Relaxed point defects in CaAl2O4 (P21/c)

Each is one defect in a periodic cell, named by the atoms that it adds and removes. Nearby atoms may have rearranged, and its site needn't be the most stable one. Unless it was free, the lattice is the bulk crystal's, which may come from another functional.

One interstitial O atom (Al32Ca16O65), relaxed in r2SCAN with the lattice free:
113
Lattice="-7.9694 -8.6136 -0.0112 -7.9797 8.6232 0.0204 -23.0585 -0.0048 -10.2096" pbc="T T T"
O -28.943 -5.039 -9.86
O -29.35 0.547 -9.788
O -37.313 0.551 -9.806
O -28.924 3.632 -9.819
O -29.898 -2.315 -9.607
O -35.163 -1.387 -9.571
O -27.185 -1.354 -9.515
O -29.894 6.395 -9.476
Al -28.846 -1.02 -9.185
Al -33.559 -0.845 -9.095
Al -25.555 -0.832 -9.086
Al -28.795 7.67 -9.007
Al -24.971 -3.807 -8.871
Ca -23.15 1.818 -8.929
Ca -31.161 1.854 -8.894
Al -24.969 4.804 -8.864
Al -29.749 -3.882 -8.821
Al -29.748 4.791 -8.785
Ca -27.452 -6.547 -8.745
Ca -27.452 2.055 -8.674
O -23.384 -4.45 -8.506
O -23.393 4.138 -8.479
O -25.367 0.674 -8.188
O -25.064 -2.207 -8.1
O -33.5 0.642 -8.141
O -25.057 6.407 -8.094
O -26.037 -4.891 -8.001
O -26.048 3.743 -7.983
O -28.882 -0.962 -7.367
O -20.496 -0.575 -7.33
O -21.059 -3.64 -7.191
O -21.475 2.093 -7.229
O -29.542 2.165 -7.222
O -21.053 4.924 -7.213
O -27.837 0.072 -7.009
O -31.177 -0.054 -6.829
O -23.137 -0.133 -6.839
Ca -27.049 -2.21 -6.613
Ca -19.105 -2.249 -6.623
Al -24.75 0.485 -6.534
Al -16.855 0.495 -6.523
Ca -23.442 -2.424 -6.361
Al -21.556 0.503 -6.446
Al -29.572 0.581 -6.425
Ca -23.443 6.206 -6.372
Al -25.754 3.372 -6.282
Al -17.796 3.376 -6.281
Al -20.996 -5.123 -6.243
Al -20.995 3.465 -6.233
O -19.391 -5.672 -5.77
O -24.673 2.078 -5.815
O -16.721 2.087 -5.814
O -19.394 2.956 -5.721
O -17.221 -3.754 -5.518
O -25.488 -0.728 -5.498
O -17.628 -0.697 -5.491
O -17.248 4.876 -5.507
O -21.823 -4.856 -4.707
O -21.37 0.667 -4.706
O -13.492 0.713 -4.693
O -21.842 3.755 -4.707
O -19.667 -2.958 -4.496
O -19.688 5.687 -4.496
O -14.398 -2.083 -4.366
O -22.361 -2.082 -4.321
Al -18.066 -3.475 -3.991
Al -18.095 5.147 -3.982
Al -21.261 -3.372 -3.912
Al -13.301 -3.374 -3.941
Ca -15.63 -6.163 -3.798
Al -17.453 -0.522 -3.752
Al -9.433 -0.522 -3.774
Ca -15.594 2.426 -3.805
Al -22.179 -0.477 -3.652
Al -14.248 -0.487 -3.668
Ca -19.926 2.232 -3.61
Ca -11.943 2.214 -3.627
O -15.867 0.093 -3.306
O -7.852 0.104 -3.317
O -17.987 -4.96 -3.042
O -17.57 -2.119 -2.983
O -9.601 -2.117 -3.006
O -18.04 3.67 -3.024
O -18.522 0.569 -2.894
O -10.502 0.576 -2.924
O -13.002 -3.729 -2.238
O -12.995 4.888 -2.198
O -13.941 -6.405 -2.128
O -13.498 -0.656 -2.073
O -13.924 2.188 -2.131
O -5.511 -0.64 -2.042
O -15.653 -4.183 -1.751
O -15.658 4.384 -1.803
Al -9.298 -4.82 -1.452
Ca -11.581 -2.1 -1.488
Ca -11.562 6.527 -1.461
Al -14.058 -4.809 -1.352
Ca -7.941 -1.912 -1.381
Al -14.064 3.781 -1.361
Al -9.301 3.819 -1.415
Ca -15.87 -1.85 -1.316
Al -10.232 -7.697 -1.214
Al -10.213 0.921 -1.212
Al -13.42 0.832 -1.126
Al -5.456 0.862 -1.115
O -9.124 -6.423 -0.779
O -9.126 2.208 -0.753
O -11.811 1.342 -0.641
O -3.851 1.356 -0.611
O -10.072 -3.641 -0.405
O -9.668 -0.575 -0.422
O -1.721 -0.597 -0.443
O -10.124 4.968 -0.374
